Relaxed point defects in MgZrO3 (R3c)

Each is one defect in a periodic cell, named by the atoms that it adds and removes. Nearby atoms may have rearranged, and its site needn't be the most stable one. Unless it was free, the lattice is the bulk crystal's, which may come from another functional.

O in place of one Zr atom (Mg16O49Zr15, charge -3, atomic moments summing to 0.9 μB), loosely relaxed in r2SCAN:
80
Lattice="-5.288 -9.1591 0 -10.576 0 0 -5.288 -3.053 -9.491" pbc="T T T"
Mg -5.291 -3.066 -9.243
Zr -15.86 -6.11 -8.872
Zr -18.53 -10.675 -8.845
Zr -13.223 -10.709 -8.85
Zr -10.565 -6.114 -8.828
O -9.753 -10.723 -8.173
O -14.977 -4.544 -8.175
O -7.012 -3.09 -8.176
O -15.1 -10.828 -7.997
O -17.711 -8.994 -7.994
O -12.429 -8.997 -8.004
O -14.815 -7.646 -7.997
O -9.543 -7.649 -7.995
O -12.421 -6.264 -8.002
O -7.156 -6.257 -8.017
O -9.776 -4.441 -7.991
O -12.165 -3.07 -8.002
Mg -13.287 -4.594 -7.212
Mg -10.576 -9.338 -7.103
Mg -15.883 -9.15 -7.114
Mg -7.77 -4.502 -7.082
Zr -13.17 -7.668 -6.486
Zr -7.966 -7.576 -6.49
Zr -10.566 -3.074 -6.496
O -13.825 -3.042 -5.805
O -14.016 -5.947 -5.652
O -16.661 -10.553 -5.612
O -11.52 -10.235 -5.588
O -14.304 -9.138 -5.612
O -8.98 -9.116 -5.619
O -16.692 -7.807 -5.602
O -11.398 -7.628 -5.586
O -8.81 -5.974 -5.626
O -6.483 -4.792 -5.558
O -11.636 -4.556 -5.615
O -8.744 -3.185 -5.628
O -4.44 -3.366 -5.223
Mg -5.295 -6.106 -4.756
Mg -7.924 -1.548 -4.767
Mg -7.92 -10.559 -4.707
Mg -10.58 -6.056 -4.71
Zr -10.663 -9.196 -4.165
Zr -15.851 -9.155 -4.104
Zr -13.266 -4.603 -4.148
Zr -7.858 -4.592 -4.145
O -9.813 -7.451 -3.256
O -12.233 -6.066 -3.253
O -9.805 -4.724 -3.278
O -12.488 -2.908 -3.286
O -9.543 -1.538 -3.256
O -12.465 -9.289 -3.179
O -7.131 -9.296 -3.24
O -15.071 -7.495 -3.245
O -6.888 -6.123 -3.173
O -7.127 -2.892 -3.244
O -4.233 -1.509 -3.244
O -4.475 -4.793 -3.133
Mg -7.972 -7.627 -2.374
Mg -10.605 -3.079 -2.401
Mg -5.288 -3.059 -2.386
Mg -13.226 -7.618 -2.344
Zr -10.561 -6.104 -1.771
Zr -5.3 -6.141 -1.678
Zr -7.97 -1.526 -1.72
Zr -2.651 -1.504 -1.712
O -14.02 -9.014 -0.882
O -8.8 -9 -0.925
O -6.378 -7.663 -0.886
O -11.623 -7.617 -0.899
O -13.988 -6.239 -0.902
O -8.748 -6.244 -0.886
O -11.399 -4.442 -0.923
O -8.985 -3.115 -0.936
O -3.704 -3.036 -0.868
O -11.383 -1.697 -0.923
O -6.112 -1.691 -0.86
O -6.079 -4.447 -0.849
Mg -10.612 -9.153 -0.013
Mg -13.212 -4.581 -0.012
Mg -7.939 -4.593 -0.002

O in place of one Zr atom (Mg16O49Zr15, charge -5, atomic moments summing to 0.9 μB), loosely relaxed in r2SCAN:
80
Lattice="-5.288 -9.1591 0 -10.576 0 0 -5.288 -3.053 -9.491" pbc="T T T"
Mg -15.908 -12.176 -9.48
Mg -13.156 -7.666 -9.466
Mg -18.475 -7.619 -9.45
Mg -15.806 -3.106 -9.373
Zr -15.801 -6.113 -8.882
O -7.208 -3.578 -8.94
Zr -13.198 -10.761 -8.818
Zr -18.542 -10.676 -8.825
Zr -10.554 -6.074 -8.777
O -9.796 -10.737 -8.204
O -15.036 -4.51 -8.129
O -15.122 -10.843 -7.998
O -17.699 -9.024 -7.962
O -12.377 -8.95 -8.024
O -14.789 -7.648 -7.975
O -9.508 -7.624 -7.953
O -7.075 -6.277 -7.977
O -12.409 -6.204 -7.959
O -12.211 -3.074 -7.988
O -9.775 -4.418 -7.939
Mg -7.561 -4.341 -7.159
Mg -10.558 -9.319 -7.082
Mg -15.847 -9.165 -7.093
Mg -13.428 -4.465 -7.036
O -12.647 -11.368 -6.91
Zr -13.15 -7.61 -6.477
Zr -10.65 -3.112 -6.451
Zr -7.921 -7.562 -6.434
O -16.616 -10.529 -5.56
O -14.238 -9.127 -5.604
O -8.887 -9.125 -5.561
O -16.639 -7.797 -5.568
O -11.369 -7.716 -5.579
O -14.019 -5.976 -5.608
O -6.503 -4.782 -5.554
O -11.567 -4.654 -5.569
O -11.298 -10.35 -5.529
O -8.806 -6.076 -5.496
O -13.73 -3.195 -5.514
O -8.961 -3.299 -5.405
Mg -7.861 -1.632 -5
Mg -15.84 -6.065 -4.75
Mg -10.589 -6.119 -4.643
Mg -2.636 -1.526 -4.624
Zr -15.815 -9.167 -4.08
Zr -10.557 -9.206 -4.085
Zr -7.863 -4.609 -4.133
Zr -13.219 -4.47 -4.107
O -9.467 -1.53 -3.269
O -12.371 -9.266 -3.151
O -15.033 -7.482 -3.219
O -9.777 -7.475 -3.234
O -12.154 -6.094 -3.217
O -9.761 -4.775 -3.175
O -4.486 -4.722 -3.202
O -7.075 -2.904 -3.239
O -7.052 -9.296 -3.136
O -6.864 -6.13 -3.146
O -12.411 -2.9 -3.107
O -4.164 -1.474 -3.135
Mg -10.536 -3.091 -2.41
Mg -13.18 -7.602 -2.345
Mg -7.953 -7.615 -2.342
Mg -5.206 -3.012 -2.344
Zr -7.92 -1.539 -1.768
Zr -10.547 -6.122 -1.716
Zr -5.271 -6.116 -1.696
Zr -2.507 -1.38 -1.449
O -8.917 -8.863 -0.998
O -11.116 -1.767 -1.026
O -13.986 -9.016 -0.895
O -11.651 -7.613 -0.852
O -6.34 -7.617 -0.87
O -13.973 -6.2 -0.89
O -8.869 -3.138 -0.906
O -8.719 -6.229 -0.818
O -11.363 -4.481 -0.849
O -6.005 -4.421 -0.831
O -3.635 -2.978 -0.783
O -6.082 -1.681 -0.832

Mg in place of one O atom (Mg17O47Zr16, charge +2), loosely relaxed in r2SCAN:
80
Lattice="-5.288 -9.1591 0 -10.576 0 0 -5.288 -3.053 -9.491" pbc="T T T"
Mg -13.207 -7.629 -9.46
Mg -10.574 -3.054 -9.467
Mg -15.849 -3.047 -9.474
Zr -13.214 -10.685 -9.259
Zr -18.501 -10.646 -8.828
Zr -15.878 -6.128 -8.829
Zr -10.535 -6.107 -8.827
O -9.768 -10.828 -7.962
O -17.69 -8.989 -7.979
O -14.803 -7.638 -7.959
O -9.498 -7.634 -7.984
O -12.402 -6.287 -7.969
O -7.137 -6.246 -7.978
O -15.088 -4.408 -7.989
O -9.761 -4.419 -7.96
O -12.126 -3.019 -7.974
O -14.866 -10.831 -7.921
O -12.502 -9.156 -7.937
O -6.953 -2.893 -7.937
Mg -10.561 -9.129 -7.157
Mg -15.86 -9.174 -7.137
Mg -13.195 -4.581 -7.124
Mg -7.9 -4.574 -7.143
Mg -13.154 -10.684 -6.66
Zr -13.229 -7.576 -6.452
Zr -7.92 -7.625 -6.476
Zr -10.603 -3.085 -6.455
Zr -5.2 -3.074 -6.466
O -16.621 -10.537 -5.626
O -14.165 -9.256 -5.592
O -8.999 -9.155 -5.624
O -16.63 -7.784 -5.625
O -11.39 -7.803 -5.634
O -14.028 -5.924 -5.621
O -8.71 -5.922 -5.632
O -11.629 -4.603 -5.618
O -6.337 -4.525 -5.623
O -13.969 -3.186 -5.614
O -8.697 -3.051 -5.582
Mg -18.491 -10.666 -4.772
Mg -10.561 -6.119 -4.775
Mg -5.294 -6.089 -4.764
Mg -7.965 -1.525 -4.295
Zr -10.57 -9.165 -4.103
Zr -15.864 -9.144 -4.099
Zr -13.208 -4.574 -4.088
Zr -7.928 -4.567 -4.102
O -7.14 -9.321 -3.298
O -15.029 -7.481 -3.28
O -9.794 -7.453 -3.312
O -6.852 -6.084 -3.296
O -9.785 -4.686 -3.281
O -4.259 -1.554 -3.288
O -12.176 -6.114 -3.244
O -4.485 -4.706 -3.243
O -12.403 -2.902 -3.242
O -12.36 -9.335 -3.117
O -7.193 -2.937 -3.097
O -9.543 -1.45 -3.098
Mg -7.93 -7.619 -2.614
Mg -5.304 -3.041 -2.351
Mg -13.212 -7.651 -2.347
Mg -10.555 -3.035 -2.345
Zr -10.609 -6.082 -1.779
Zr -5.242 -6.073 -1.771
Zr -2.632 -1.567 -1.774
Zr -7.925 -1.523 -1.536
O -8.796 -9.015 -0.999
O -6.287 -7.679 -0.994
O -8.701 -6.185 -0.992
O -14.003 -6.248 -0.868
O -11.362 -4.421 -0.869
O -3.693 -3.046 -0.87
O -13.998 -8.983 -0.805
O -11.586 -7.594 -0.825
O -6.059 -4.468 -0.821
O -8.994 -3.056 -0.796
O -11.415 -1.658 -0.823
O -6.063 -1.683 -0.798
Mg -13.211 -4.57 -0.002

Mg in place of one O atom (Mg17O47Zr16, charge +4), loosely relaxed in r2SCAN:
80
Lattice="-5.288 -9.1591 0 -10.576 0 0 -5.288 -3.053 -9.491" pbc="T T T"
Mg -13.189 -7.612 -9.456
Mg -7.949 -7.625 -9.485
Mg -15.842 -12.186 -9.445
Zr -13.188 -10.686 -9.271
Zr -15.896 -6.197 -8.853
Zr -10.515 -6.072 -8.85
Zr -18.489 -10.653 -8.842
O -14.924 -10.828 -7.962
O -17.723 -8.989 -7.974
O -9.47 -7.587 -7.991
O -14.999 -4.466 -8.041
O -12.132 -3.036 -7.965
O -9.791 -10.826 -7.943
O -14.789 -7.665 -7.949
O -12.358 -6.353 -7.941
O -7.119 -6.245 -7.939
O -9.756 -4.403 -7.941
O -12.485 -9.23 -7.846
O -6.951 -2.842 -7.804
Mg -10.525 -9.053 -7.254
Mg -15.908 -9.175 -7.151
Mg -13.113 -4.647 -7.127
Mg -7.911 -4.579 -7.117
Mg -13.397 -10.694 -6.72
Zr -5.1 -3.263 -6.659
Zr -7.931 -7.625 -6.461
Zr -10.641 -3.092 -6.45
Zr -13.239 -7.602 -6.436
O -16.63 -10.53 -5.627
O -14.136 -9.292 -5.554
O -9.089 -9.189 -5.635
O -11.401 -7.963 -5.586
O -16.634 -7.783 -5.633
O -14.023 -5.934 -5.631
O -8.709 -5.914 -5.614
O -11.625 -4.629 -5.625
O -6.324 -4.493 -5.62
O -13.963 -3.213 -5.636
O -8.692 -3.001 -5.554
Mg -7.951 -10.683 -4.792
Mg -10.552 -6.082 -4.756
Mg -5.288 -6.087 -4.764
Mg -8.143 -1.51 -4.239
Zr -15.926 -9.119 -4.091
Zr -13.204 -4.583 -4.085
Zr -7.92 -4.563 -4.09
Zr -10.486 -9.02 -3.967
O -7.193 -9.302 -3.313
O -15.034 -7.478 -3.287
O -9.707 -7.387 -3.261
O -12.137 -6.13 -3.257
O -6.831 -6.058 -3.296
O -9.779 -4.668 -3.265
O -12.412 -2.899 -3.254
O -4.287 -1.553 -3.328
O -12.349 -9.353 -3.187
O -4.474 -4.701 -3.245
O -7.185 -2.88 -3.155
O -9.615 -1.399 -3.025
Mg -7.857 -7.582 -2.578
Mg -13.21 -7.658 -2.373
Mg -10.571 -3.022 -2.353
Mg -5.304 -3.03 -2.378
Zr -5.216 -6.042 -1.783
Zr -2.641 -1.575 -1.786
Zr -10.599 -6.058 -1.748
Zr -7.904 -1.535 -1.527
O -8.78 -9.019 -0.984
O -6.286 -7.676 -1.014
O -14 -6.255 -0.86
O -8.682 -6.175 -0.95
O -11.384 -4.411 -0.86
O -3.696 -3.047 -0.885
O -13.966 -8.979 -0.822
O -11.575 -7.591 -0.836
O -6.059 -4.459 -0.824
O -8.986 -3.06 -0.799
O -11.443 -1.663 -0.791
O -6.049 -1.659 -0.799
Mg -15.816 -9.158 -0.131

Mg in place of one O atom (Mg17O47Zr16, charge -2), loosely relaxed in r2SCAN:
80
Lattice="-5.288 -9.1591 0 -10.576 0 0 -5.288 -3.053 -9.491" pbc="T T T"
Mg -13.242 -7.615 -9.486
Mg -10.551 -3.049 -9.474
Zr -13.183 -10.667 -9.257
Mg -5.242 -3.053 -9.339
Zr -18.485 -10.634 -8.838
Zr -15.862 -6.082 -8.823
Zr -10.538 -6.109 -8.838
O -9.702 -10.803 -7.985
O -12.531 -9.103 -7.974
O -17.647 -8.96 -8.01
O -14.8 -7.625 -7.974
O -9.484 -7.641 -8.007
O -12.414 -6.243 -7.995
O -7.151 -6.184 -8.015
O -15.061 -4.444 -8.005
O -9.749 -4.422 -7.974
O -12.134 -3.04 -7.995
O -14.909 -10.823 -7.925
O -6.954 -2.804 -7.856
Mg -10.572 -9.135 -7.24
Mg -15.842 -9.15 -7.129
Mg -13.288 -4.539 -7.107
Mg -7.869 -4.53 -7.107
Mg -13.186 -10.61 -6.657
Zr -13.194 -7.581 -6.479
Zr -7.898 -7.601 -6.488
Zr -10.628 -3.085 -6.462
Zr -5.316 -2.792 -6.272
O -11.361 -7.759 -5.716
O -16.648 -10.541 -5.628
O -14.25 -9.231 -5.624
O -16.605 -7.769 -5.628
O -14.026 -5.944 -5.61
O -8.739 -5.916 -5.644
O -11.61 -4.633 -5.628
O -6.402 -4.574 -5.59
O -13.905 -3.195 -5.592
O -8.76 -3.087 -5.589
O -8.837 -9.014 -5.511
Mg -10.555 -6.192 -4.754
Mg -5.288 -6.069 -4.794
Mg -7.929 -10.653 -4.73
Zr -10.698 -9.475 -4.423
Mg -7.94 -1.662 -4.268
Zr -15.824 -9.149 -4.107
Zr -7.908 -4.615 -4.116
Zr -13.217 -4.545 -4.13
O -15.01 -7.477 -3.272
O -9.849 -7.432 -3.283
O -6.859 -6.152 -3.277
O -12.215 -6.114 -3.263
O -9.798 -4.693 -3.306
O -7.063 -9.331 -3.248
O -4.504 -4.7 -3.248
O -12.367 -2.917 -3.222
O -4.145 -1.513 -3.191
O -12.442 -9.41 -3.077
O -9.57 -1.491 -3.12
O -7.285 -3.049 -2.947
Mg -8.029 -7.698 -2.697
Mg -13.176 -7.678 -2.371
Mg -5.309 -2.997 -2.428
Mg -10.54 -3.074 -2.319
Zr -10.59 -6.139 -1.847
Zr -5.232 -6.084 -1.775
Zr -2.638 -1.587 -1.763
Zr -7.921 -1.486 -1.538
O -8.765 -9.039 -0.953
O -8.704 -6.178 -0.998
O -6.208 -7.666 -0.911
O -13.983 -6.229 -0.876
O -11.35 -4.416 -0.896
O -3.698 -3.08 -0.861
O -14.025 -8.951 -0.807
O -11.589 -7.621 -0.835
O -6.06 -4.503 -0.791
O -9.01 -3.045 -0.805
O -6.044 -1.69 -0.801
O -11.392 -1.62 -0.797
Mg -13.166 -4.563 -0.014

Mg in place of one O atom (Mg17O47Zr16, charge +3, atomic moments summing to 0.4 μB), loosely relaxed in r2SCAN:
80
Lattice="-5.288 -9.1591 0 -10.576 0 0 -5.288 -3.053 -9.491" pbc="T T T"
Mg -15.851 -12.199 -9.453
Mg -13.2 -7.617 -9.462
Mg -7.936 -7.623 -9.488
Zr -13.2 -10.685 -9.264
Zr -18.497 -10.651 -8.835
Zr -15.889 -6.154 -8.833
Zr -10.528 -6.088 -8.838
O -9.784 -10.82 -7.958
O -17.706 -8.991 -7.977
O -14.794 -7.651 -7.956
O -9.483 -7.609 -7.988
O -12.385 -6.317 -7.956
O -7.13 -6.247 -7.958
O -15.059 -4.421 -7.994
O -12.13 -3.023 -7.967
O -14.887 -10.832 -7.935
O -12.489 -9.194 -7.889
O -9.761 -4.412 -7.95
O -6.955 -2.882 -7.891
Mg -10.54 -9.086 -7.207
Mg -15.881 -9.177 -7.145
Mg -13.16 -4.608 -7.123
Mg -7.908 -4.58 -7.133
Mg -13.269 -10.698 -6.692
Zr -5.165 -3.151 -6.551
Zr -7.92 -7.624 -6.47
Zr -10.622 -3.091 -6.451
Zr -13.236 -7.587 -6.446
O -16.624 -10.535 -5.627
O -14.139 -9.278 -5.574
O -9.043 -9.172 -5.638
O -11.392 -7.871 -5.61
O -16.628 -7.786 -5.631
O -14.025 -5.931 -5.625
O -8.711 -5.922 -5.621
O -11.63 -4.614 -5.619
O -6.335 -4.514 -5.623
O -13.973 -3.2 -5.623
O -8.694 -3.029 -5.57
Mg -18.509 -10.674 -4.783
Mg -10.562 -6.107 -4.772
Mg -5.29 -6.09 -4.765
Mg -8.042 -1.517 -4.273
Zr -15.889 -9.134 -4.098
Zr -13.207 -4.579 -4.087
Zr -7.924 -4.567 -4.099
Zr -10.528 -9.092 -4.043
O -7.16 -9.315 -3.307
O -15.031 -7.48 -3.285
O -9.754 -7.437 -3.283
O -6.843 -6.074 -3.298
O -9.782 -4.685 -3.272
O -4.266 -1.549 -3.304
O -12.356 -9.338 -3.15
O -12.154 -6.122 -3.249
O -4.481 -4.704 -3.245
O -12.406 -2.902 -3.246
O -7.188 -2.911 -3.126
O -9.57 -1.43 -3.07
Mg -7.891 -7.606 -2.597
Mg -13.214 -7.653 -2.358
Mg -10.56 -3.029 -2.351
Mg -5.302 -3.034 -2.368
Zr -10.608 -6.068 -1.76
Zr -5.228 -6.058 -1.778
Zr -2.636 -1.569 -1.778
Zr -7.913 -1.526 -1.533
O -8.788 -9.016 -0.99
O -6.289 -7.677 -1.007
O -8.692 -6.179 -0.974
O -14 -6.249 -0.865
O -11.369 -4.414 -0.858
O -3.694 -3.046 -0.878
O -13.989 -8.982 -0.812
O -11.581 -7.592 -0.828
O -6.06 -4.465 -0.822
O -8.992 -3.052 -0.793
O -11.423 -1.662 -0.809
O -6.056 -1.67 -0.8
Mg -15.838 -9.154 -0.045

Mg in place of one O atom (Mg17O47Zr16, charge +1, atomic moments summing to 0.7 μB), loosely relaxed in r2SCAN:
80
Lattice="-5.288 -9.1591 0 -10.576 0 0 -5.288 -3.053 -9.491" pbc="T T T"
Mg -13.22 -7.635 -9.468
Mg -10.575 -3.049 -9.47
Mg -5.265 -3.05 -9.435
Zr -13.213 -10.698 -9.249
Zr -18.506 -10.648 -8.823
Zr -15.855 -6.1 -8.814
Zr -10.543 -6.105 -8.824
O -9.775 -10.805 -7.97
O -17.69 -8.987 -7.982
O -14.797 -7.64 -7.966
O -9.495 -7.626 -7.986
O -12.408 -6.281 -7.968
O -7.132 -6.236 -7.984
O -15.067 -4.424 -7.998
O -9.76 -4.421 -7.969
O -12.128 -3.025 -7.983
O -14.897 -10.828 -7.928
O -12.502 -9.151 -7.938
O -6.993 -2.877 -7.948
Mg -15.858 -9.168 -7.14
Mg -10.562 -9.118 -7.146
Mg -13.238 -4.56 -7.105
Mg -7.897 -4.567 -7.133
Mg -13.176 -10.676 -6.688
Zr -13.221 -7.581 -6.457
Zr -7.913 -7.613 -6.475
Zr -10.613 -3.084 -6.459
Zr -5.283 -2.989 -6.417
O -16.626 -10.536 -5.624
O -14.177 -9.253 -5.598
O -8.966 -9.129 -5.615
O -16.625 -7.784 -5.625
O -11.385 -7.807 -5.641
O -14.026 -5.952 -5.613
O -8.72 -5.922 -5.633
O -11.606 -4.622 -5.628
O -6.363 -4.545 -5.609
O -13.901 -3.22 -5.595
O -8.712 -3.051 -5.587
Mg -18.505 -10.682 -4.767
Mg -10.566 -6.136 -4.764
Mg -5.291 -6.083 -4.769
Mg -7.963 -1.528 -4.311
Zr -10.571 -9.224 -4.122
Zr -15.863 -9.15 -4.103
Zr -7.921 -4.573 -4.108
Zr -13.217 -4.541 -4.122
O -7.13 -9.32 -3.286
O -15.031 -7.485 -3.275
O -9.8 -7.462 -3.318
O -12.174 -6.106 -3.256
O -6.851 -6.094 -3.29
O -9.781 -4.689 -3.283
O -4.486 -4.713 -3.238
O -12.386 -2.897 -3.223
O -4.223 -1.553 -3.242
O -12.366 -9.34 -3.119
O -7.187 -2.939 -3.104
O -9.543 -1.458 -3.106
Mg -7.946 -7.623 -2.614
Mg -13.201 -7.643 -2.36
Mg -5.295 -3.043 -2.355
Mg -10.549 -3.047 -2.336
Zr -10.614 -6.087 -1.797
Zr -5.233 -6.076 -1.772
Zr -2.62 -1.574 -1.763
Zr -7.929 -1.516 -1.551
O -8.796 -9.021 -0.998
O -6.283 -7.68 -0.987
O -8.704 -6.191 -1.002
O -13.998 -6.245 -0.868
O -11.349 -4.423 -0.87
O -3.69 -3.05 -0.86
O -14.003 -8.976 -0.81
O -11.593 -7.596 -0.831
O -6.062 -4.474 -0.82
O -8.986 -3.056 -0.812
O -11.396 -1.651 -0.818
O -6.066 -1.686 -0.803
Mg -13.193 -4.568 -0.003

Mg in place of one O atom (Mg17O47Zr16, charge -1, atomic moments summing to 0.6 μB), loosely relaxed in r2SCAN:
80
Lattice="-5.288 -9.1591 0 -10.576 0 0 -5.288 -3.053 -9.491" pbc="T T T"
Mg -13.237 -7.609 -9.489
Mg -10.558 -3.051 -9.481
Zr -13.197 -10.67 -9.256
Mg -5.245 -3.051 -9.349
Zr -18.487 -10.633 -8.834
Zr -15.864 -6.077 -8.82
Zr -10.533 -6.106 -8.829
O -9.708 -10.804 -7.982
O -12.532 -9.107 -7.98
O -17.651 -8.959 -8.009
O -14.803 -7.622 -7.974
O -9.487 -7.636 -7.999
O -12.41 -6.249 -7.984
O -7.149 -6.193 -8.015
O -15.089 -4.43 -7.976
O -9.747 -4.417 -7.975
O -12.129 -3.034 -7.991
O -14.888 -10.821 -7.928
O -6.961 -2.821 -7.885
Mg -10.575 -9.131 -7.237
Mg -15.843 -9.154 -7.138
Mg -13.287 -4.526 -7.107
Mg -7.867 -4.535 -7.112
Mg -13.174 -10.62 -6.65
Zr -13.226 -7.558 -6.48
Zr -7.892 -7.602 -6.487
Zr -10.619 -3.094 -6.461
Zr -5.291 -2.807 -6.285
O -11.399 -7.798 -5.699
O -16.625 -10.537 -5.633
O -14.214 -9.218 -5.622
O -16.597 -7.771 -5.63
O -14.031 -5.927 -5.615
O -8.74 -5.919 -5.646
O -11.614 -4.63 -5.621
O -6.401 -4.556 -5.59
O -13.901 -3.182 -5.591
O -8.751 -3.081 -5.588
O -8.838 -9.024 -5.515
Mg -10.563 -6.201 -4.763
Mg -5.296 -6.062 -4.792
Mg -18.482 -10.649 -4.742
Zr -10.681 -9.458 -4.391
Mg -7.947 -1.644 -4.266
Zr -15.824 -9.149 -4.107
Zr -7.914 -4.611 -4.115
Zr -13.213 -4.539 -4.114
O -7.07 -9.337 -3.257
O -15.017 -7.482 -3.269
O -9.871 -7.459 -3.297
O -12.221 -6.106 -3.252
O -6.864 -6.148 -3.282
O -9.795 -4.706 -3.298
O -4.502 -4.706 -3.248
O -12.361 -2.919 -3.215
O -4.162 -1.553 -3.22
O -12.433 -9.398 -3.074
O -9.567 -1.486 -3.116
O -7.262 -3.034 -2.975
Mg -8.034 -7.695 -2.722
Mg -13.185 -7.675 -2.366
Mg -5.306 -3.02 -2.384
Mg -10.53 -3.077 -2.317
Zr -10.599 -6.139 -1.842
Zr -5.24 -6.089 -1.774
Zr -2.626 -1.582 -1.769
Zr -7.914 -1.481 -1.543
O -8.766 -9.022 -0.975
O -8.702 -6.182 -0.994
O -6.227 -7.671 -0.912
O -13.996 -6.234 -0.875
O -11.344 -4.43 -0.894
O -3.69 -3.067 -0.86
O -14.025 -8.959 -0.801
O -11.593 -7.616 -0.832
O -6.054 -4.494 -0.799
O -9.006 -3.034 -0.798
O -6.043 -1.693 -0.799
O -11.399 -1.629 -0.799
Mg -13.167 -4.565 -0.016

Mg in place of one Zr atom (Mg17O48Zr15, charge -1, atomic moments summing to 0.8 μB), loosely relaxed in r2SCAN:
80
Lattice="-5.288 -9.1591 0 -10.576 0 0 -5.288 -3.053 -9.491" pbc="T T T"
Mg -5.289 -3.054 -9.384
Zr -18.534 -10.685 -8.834
Zr -13.212 -10.707 -8.833
Zr -15.855 -6.09 -8.833
Zr -10.574 -6.107 -8.831
O -15.077 -10.836 -7.986
O -9.749 -10.833 -8.004
O -17.712 -9.007 -7.986
O -12.414 -9.02 -7.977
O -14.808 -7.641 -7.986
O -9.533 -7.638 -7.978
O -12.421 -6.249 -7.977
O -7.139 -6.248 -7.985
O -15.082 -4.466 -8.003
O -9.773 -4.437 -7.978
O -12.179 -3.058 -7.98
O -6.904 -3.026 -8.007
Mg -15.868 -9.161 -7.117
Mg -10.556 -9.24 -7.108
Mg -13.295 -4.558 -7.109
Mg -7.87 -4.533 -7.106
Mg -5.29 -3.066 -6.552
Zr -13.218 -7.633 -6.48
Zr -7.939 -7.623 -6.477
Zr -10.581 -3.06 -6.48
O -16.659 -10.543 -5.611
O -11.36 -10.526 -5.596
O -14.266 -9.16 -5.611
O -8.968 -9.145 -5.599
O -16.664 -7.777 -5.612
O -11.375 -7.793 -5.608
O -14.013 -5.982 -5.604
O -8.742 -5.965 -5.614
O -11.632 -4.582 -5.615
O -6.367 -4.575 -5.605
O -14 -3.212 -5.596
O -8.752 -3.19 -5.602
Mg -5.291 -6.076 -4.766
Mg -2.661 -1.534 -4.758
Mg -10.576 -6.109 -4.724
Mg -7.916 -1.542 -4.75
Zr -15.865 -9.156 -4.101
Zr -10.576 -9.177 -4.097
Zr -13.236 -4.556 -4.115
Zr -7.897 -4.576 -4.127
O -9.767 -4.731 -3.252
O -12.422 -9.305 -3.227
O -7.13 -9.305 -3.235
O -15.067 -7.488 -3.24
O -9.783 -7.488 -3.245
O -12.167 -6.097 -3.248
O -6.881 -6.11 -3.229
O -4.497 -4.722 -3.239
O -12.418 -2.908 -3.226
O -7.139 -2.903 -3.228
O -9.531 -1.519 -3.234
O -4.237 -1.53 -3.231
Mg -13.212 -7.622 -2.367
Mg -7.943 -7.632 -2.365
Mg -10.567 -3.065 -2.367
Mg -5.292 -3.053 -2.359
Zr -10.575 -6.106 -1.735
Zr -5.294 -6.122 -1.724
Zr -7.945 -1.52 -1.719
Zr -2.628 -1.523 -1.72
O -14.019 -9.015 -0.862
O -8.737 -9.014 -0.877
O -11.623 -7.631 -0.878
O -6.335 -7.633 -0.864
O -8.732 -6.253 -0.876
O -14.014 -6.246 -0.88
O -11.372 -4.437 -0.878
O -6.076 -4.441 -0.859
O -8.98 -3.062 -0.874
O -3.694 -3.044 -0.859
O -11.372 -1.672 -0.861
O -6.095 -1.677 -0.857
Mg -10.581 -9.154 0
Mg -13.212 -4.579 0
Mg -7.933 -4.589 0.001

Zr in place of one O atom (Mg16O47Zr17, charge +2), relaxed in r2SCAN:
80
Lattice="-5.288 -9.1591 0 -10.576 0 0 -5.288 -3.053 -9.491" pbc="T T T"
Mg -18.496 -7.621 -9.485
Mg -13.206 -7.633 -9.488
Mg -15.847 -3.056 -9.487
Mg -10.576 -3.049 -9.48
Zr -13.219 -10.703 -9.272
Zr -18.494 -10.642 -8.843
Zr -15.873 -6.131 -8.84
Zr -10.529 -6.101 -8.834
O -9.752 -10.842 -7.983
O -17.7 -8.991 -7.967
O -14.79 -7.644 -7.966
O -9.484 -7.617 -7.98
O -7.124 -6.27 -7.969
O -12.411 -6.246 -7.986
O -15.045 -4.429 -8.02
O -9.753 -4.419 -7.961
O -12.141 -3.037 -7.993
O -6.892 -3.005 -7.97
O -14.964 -10.837 -7.932
O -12.434 -9.063 -7.948
Mg -10.488 -9.123 -7.16
Mg -15.884 -9.144 -7.121
Mg -13.194 -4.556 -7.134
Mg -7.904 -4.636 -7.134
Zr -13.079 -10.664 -6.716
Zr -7.916 -7.63 -6.457
Zr -13.221 -7.485 -6.471
Zr -10.646 -3.081 -6.473
Zr -5.16 -3.118 -6.489
O -16.606 -10.519 -5.611
O -14.172 -9.171 -5.579
O -9.006 -9.163 -5.628
O -16.632 -7.773 -5.617
O -11.404 -7.829 -5.624
O -14.058 -5.876 -5.631
O -8.711 -5.931 -5.624
O -11.634 -4.624 -5.629
O -6.353 -4.515 -5.616
O -13.923 -3.172 -5.627
O -8.735 -3.086 -5.566
Mg -18.488 -10.657 -4.765
Mg -10.566 -6.124 -4.77
Mg -5.301 -6.076 -4.752
Mg -7.985 -1.53 -4.216
Zr -10.584 -9.171 -4.093
Zr -15.879 -9.124 -4.076
Zr -13.208 -4.561 -4.086
Zr -7.932 -4.583 -4.081
O -7.153 -9.309 -3.297
O -15.023 -7.462 -3.283
O -9.802 -7.462 -3.317
O -12.18 -6.113 -3.258
O -6.853 -6.094 -3.291
O -9.799 -4.69 -3.287
O -4.263 -1.566 -3.305
O -4.489 -4.699 -3.25
O -12.4 -2.893 -3.248
O -12.357 -9.339 -3.084
O -7.214 -2.952 -3.069
O -9.56 -1.434 -3.076
Mg -7.947 -7.618 -2.583
Mg -13.211 -7.645 -2.354
Mg -5.309 -3.043 -2.355
Mg -10.56 -3.036 -2.347
Zr -10.611 -6.08 -1.778
Zr -5.239 -6.077 -1.763
Zr -2.639 -1.564 -1.77
Zr -7.924 -1.521 -1.497
O -8.825 -9.042 -1.023
O -6.26 -7.684 -1.008
O -8.711 -6.169 -1.017
O -13.995 -6.239 -0.866
O -11.369 -4.42 -0.87
O -3.693 -3.05 -0.868
O -14.005 -8.974 -0.816
O -11.593 -7.596 -0.836
O -6.056 -4.462 -0.824
O -9 -3.067 -0.808
O -11.415 -1.672 -0.828
O -6.054 -1.683 -0.802
